Relaxed structures from a DFT study of the step O-H* + SiMe3Cl → O-SiMe2Cl* + CH4 on amorphous SiO2 with 4.1 OH per nm²

They can include metastable forms, forms that only their symmetry keeps from distorting, and reference structures, such as a clean host or a free molecule. Many lattices were held, and may come from another functional. Learned potentials proposed many of the starting structures, and made any amorphous part.

A slab (2 C, 1 Cl, 17 H, 60 O and 30 Si atoms), relaxed in r2SCAN+rVV10 with the first 34 atoms held:
110
Lattice="12.0481 0 0 -0.1842 12.0409 0 0 0 23" pbc="T T F"
H 6.495 8.504 4.75
H 5.891 4.253 4.939
H 1.397 2.37 4.971
H 11.44 11.547 4.986
O 0.269 11.591 5.368
O 0.771 2.226 5.683
O 8.161 3.645 5.842
H 10.633 4.226 5.962
Si 6.606 3.958 6.186
Si 6.571 8.685 6.199
Si 0.771 0.764 6.404
O 7.192 10.182 6.494
H 2.94 4.14 6.634
Si 9.444 3.98 6.777
O 7.549 7.546 6.842
O 5.076 8.57 6.836
O 5.941 2.668 6.897
O 2.237 0.405 6.96
O 6.488 5.182 7.231
O 9.145 0.083 7.454
O 11.695 0.874 7.534
O 9.067 5.368 7.56
O 3.884 10.753 7.625
O 9.703 2.679 7.701
Si 7.654 6.183 7.718
Si 7.948 10.878 7.75
Si 3.326 0.06 8.097
Si 10.2 1.178 8.051
Si 4.285 9.267 8.062
O 8.806 9.659 8.397
O 2.968 8.441 8.585
O 6.863 11.426 8.851
O 5.329 9.28 9.312
O 2.308 11.819 9.435
Si 3.011 4.293 8.08
O 3 5.89 8.212
O 4.472 1.165 8.411
Si 5.366 2.517 8.421
O 4.383 3.75 8.739
O 1.802 3.585 8.9
O 7.321 6.418 9.287
Si 2.849 7.021 9.323
O 6.527 2.625 9.565
O 10.356 1.095 9.652
O 1.405 6.799 10.034
Si 9.199 9.472 9.964
O 10.69 9.992 10.235
O 11.732 3.28 10.315
O 4.135 7.027 10.327
Si 1.302 3.312 10.421
O 9.045 3.184 10.519
O 9.005 7.958 10.462
Si 7.111 11.491 10.455
Si 10.453 2.363 10.665
Si 7.658 7.083 10.715
Si 4.962 8.399 10.659
O 7.974 0.862 10.783
Si 7.614 2.434 10.76
Si 2.012 0.285 10.891
O 8.182 10.36 10.854
O 1.956 1.917 10.965
O 0.335 11.788 11.128
O 6.409 8 11.24
O 1.709 4.579 11.384
Si 1.186 6.123 11.498
Si 11.434 10.565 11.549
O 5.867 11.332 11.479
O 3.968 9.258 11.597
O 7.942 6.052 11.921
O 2.765 11.628 12.022
O 11.722 6.136 12.106
O 0.243 9.308 12.095
O 10.712 1.819 12.156
O 7.151 2.756 12.278
O 1.975 7.171 12.474
O 10.365 11.202 12.615
Si 3.374 10.278 12.702
Si 1.177 8.454 13.116
Si 5.955 11.287 13.132
Si 10.304 0.671 13.212
H 8.019 10.423 13.269
Si 8.24 6.473 13.479
O 9.705 7.204 13.496
O 8.755 0.914 13.57
Si 7.404 1.849 13.631
Si 11.194 6.611 13.59
O 2.283 9.506 13.633
O 7.13 10.264 13.612
O 6.234 0.737 13.712
O 4.572 10.686 13.689
H 7.03 8.351 13.88
O 7.109 7.413 14.113
O 0.149 7.768 14.172
Cl 1.218 2.996 14.32
O 8.359 5.127 14.388
O 11.22 0.808 14.524
H 11.804 4.655 14.563
O 11.105 5.33 14.595
H 9.279 4.958 14.663
H 7.573 3.711 14.806
O 7.365 2.762 14.937
H 1.884 11.946 15.058
Si 0.275 1.524 15.478
C 1.579 0.313 15.946
H 10.726 3.078 16.519
H 0.959 11.519 16.503
H 2.348 0.778 16.567
C 11.48 2.373 16.879
H 10.97 1.637 17.507
H 0.143 2.921 17.502

A slab (2 C, 1 Cl, 17 H, 60 O and 30 Si atoms), relaxed in rev-vdW-DF2 with the first 34 atoms held:
110
Lattice="12.0481 0 0 -0.1842 12.0409 0 0 0 23" pbc="T T F"
H 6.495 8.504 4.75
H 5.891 4.253 4.939
H 1.397 2.37 4.971
H 11.44 11.547 4.986
O 0.269 11.591 5.368
O 0.771 2.226 5.683
O 8.161 3.645 5.842
H 10.633 4.226 5.962
Si 6.606 3.958 6.186
Si 6.571 8.685 6.199
Si 0.771 0.764 6.404
O 7.192 10.182 6.494
H 2.94 4.14 6.634
Si 9.444 3.98 6.777
O 7.549 7.546 6.842
O 5.076 8.57 6.836
O 5.941 2.668 6.897
O 2.237 0.405 6.96
O 6.488 5.182 7.231
O 9.145 0.083 7.454
O 11.695 0.874 7.534
O 9.067 5.368 7.56
O 3.884 10.753 7.625
O 9.703 2.679 7.701
Si 7.654 6.183 7.718
Si 7.948 10.878 7.75
Si 3.326 0.06 8.097
Si 10.2 1.178 8.051
Si 4.285 9.267 8.062
O 8.806 9.659 8.397
O 2.968 8.441 8.585
O 6.863 11.426 8.851
O 5.329 9.28 9.312
O 2.308 11.819 9.435
Si 2.997 4.29 8.082
O 2.937 5.897 8.201
O 4.477 1.169 8.431
Si 5.368 2.532 8.437
O 4.387 3.78 8.762
O 1.791 3.552 8.901
O 7.312 6.402 9.302
Si 2.828 7.021 9.339
O 6.533 2.643 9.589
O 10.356 1.092 9.668
Si 9.215 9.458 9.969
O 1.38 6.827 10.078
O 10.716 9.988 10.236
O 11.733 3.299 10.344
O 4.14 6.996 10.329
Si 1.313 3.309 10.446
O 9.035 7.931 10.473
Si 7.111 11.484 10.471
O 9.045 3.206 10.565
Si 10.455 2.364 10.697
Si 7.667 7.065 10.74
Si 4.962 8.386 10.669
O 7.975 0.862 10.826
Si 7.606 2.446 10.806
Si 2.036 0.278 10.916
O 8.191 10.345 10.875
O 1.985 1.919 11.009
O 0.349 11.785 11.177
O 6.419 8.003 11.266
O 1.736 4.581 11.413
Si 1.183 6.124 11.548
O 5.864 11.31 11.508
O 3.944 9.231 11.614
Si 11.437 10.552 11.583
O 7.941 6.033 11.964
O 0.234 9.278 12.138
O 2.806 11.634 12.056
O 10.735 1.819 12.199
O 11.709 6.123 12.164
O 7.125 2.772 12.33
O 1.989 7.154 12.546
O 10.344 11.184 12.649
Si 3.388 10.262 12.744
Si 1.178 8.445 13.185
Si 5.982 11.263 13.174
Si 10.314 0.667 13.264
H 8.07 10.396 13.277
Si 8.216 6.471 13.538
O 8.762 0.938 13.642
O 9.687 7.222 13.565
Si 7.387 1.86 13.696
Si 11.18 6.606 13.661
O 2.28 9.519 13.7
O 7.181 10.247 13.653
O 4.604 10.63 13.744
O 6.225 0.722 13.765
H 7.019 8.367 13.947
O 7.062 7.409 14.165
O 0.147 7.763 14.259
Cl 1.232 3.017 14.416
O 8.349 5.12 14.46
O 11.255 0.768 14.575
H 11.789 4.629 14.63
H 9.286 4.956 14.725
O 11.08 5.311 14.669
H 7.552 3.727 14.89
O 7.314 2.771 15.017
H 1.935 11.949 15.169
Si 0.285 1.514 15.562
C 1.607 0.315 16.055
H 10.666 3.041 16.58
H 0.985 11.512 16.613
H 2.364 0.8 16.692
C 11.439 2.351 16.955
H 10.938 1.596 17.583
H 0.088 2.922 17.589

A slab (2 C, 1 Cl, 17 H, 60 O and 30 Si atoms), relaxed in PBEsol with the first 34 atoms held:
110
Lattice="12.0481 0 0 -0.1842 12.0409 0 0 0 23" pbc="T T F"
H 6.495 8.504 4.75
H 5.891 4.253 4.939
H 1.397 2.37 4.971
H 11.44 11.547 4.986
O 0.269 11.591 5.368
O 0.771 2.226 5.683
O 8.161 3.645 5.842
H 10.633 4.226 5.962
Si 6.606 3.958 6.186
Si 6.571 8.685 6.199
Si 0.771 0.764 6.404
O 7.192 10.182 6.494
H 2.94 4.14 6.634
Si 9.444 3.98 6.777
O 7.549 7.546 6.842
O 5.076 8.57 6.836
O 5.941 2.668 6.897
O 2.237 0.405 6.96
O 6.488 5.182 7.231
O 9.145 0.083 7.454
O 11.695 0.874 7.534
O 9.067 5.368 7.56
O 3.884 10.753 7.625
O 9.703 2.679 7.701
Si 7.654 6.183 7.718
Si 7.948 10.878 7.75
Si 3.326 0.06 8.097
Si 10.2 1.178 8.051
Si 4.285 9.267 8.062
O 8.806 9.659 8.397
O 2.968 8.441 8.585
O 6.863 11.426 8.851
O 5.329 9.28 9.312
O 2.308 11.819 9.435
Si 3.005 4.292 8.093
O 2.963 5.898 8.209
O 4.475 1.168 8.414
Si 5.368 2.527 8.43
O 4.393 3.773 8.762
O 1.8 3.572 8.921
O 7.319 6.4 9.3
Si 2.836 7.022 9.345
O 6.534 2.623 9.578
O 10.369 1.089 9.661
Si 9.204 9.461 9.97
O 1.392 6.807 10.08
O 10.705 9.976 10.245
O 11.732 3.298 10.343
O 4.134 7.01 10.344
Si 1.309 3.311 10.454
O 9.026 7.935 10.463
Si 7.115 11.485 10.467
O 9.052 3.194 10.551
Si 10.46 2.356 10.689
Si 7.663 7.073 10.733
Si 4.96 8.396 10.667
O 8.001 0.853 10.8
Si 7.619 2.429 10.782
Si 2.025 0.277 10.908
O 8.18 10.339 10.88
O 1.965 1.913 11.008
O 0.345 11.77 11.153
O 6.414 8.001 11.255
O 1.729 4.57 11.435
O 5.869 11.347 11.508
Si 1.198 6.12 11.557
O 3.972 9.25 11.625
Si 11.438 10.544 11.578
O 7.941 6.055 11.964
O 2.794 11.634 12.043
O 0.24 9.277 12.136
O 10.746 1.81 12.187
O 11.733 6.119 12.184
O 7.128 2.757 12.297
O 2.006 7.161 12.536
O 10.358 11.179 12.645
Si 3.389 10.279 12.739
Si 10.322 0.659 13.246
Si 1.191 8.446 13.172
H 8.041 10.417 13.243
Si 5.974 11.296 13.17
Si 8.233 6.521 13.523
O 9.71 7.254 13.527
O 8.768 0.922 13.609
O 7.161 10.263 13.641
Si 7.414 1.869 13.666
Si 11.192 6.626 13.663
O 2.292 9.519 13.688
O 4.59 10.682 13.74
O 6.241 0.746 13.781
H 7.059 8.442 13.914
O 7.104 7.483 14.144
O 0.172 7.768 14.258
O 8.363 5.182 14.462
O 11.259 0.756 14.558
H 9.315 5.056 14.729
O 11.024 5.371 14.701
H 7.64 3.783 14.787
H 11.728 4.686 14.819
O 7.408 2.821 14.954
Cl 1.027 3.087 15.134
Si 11.894 1.503 15.868
H 1.599 12.026 16.007
H 9.82 2.778 16.349
C 1.014 0.346 16.709
C 10.566 2.218 16.937
H 0.281 11.513 17.099
H 10.028 1.401 17.45
H 1.522 0.843 17.552
H 10.991 2.886 17.705
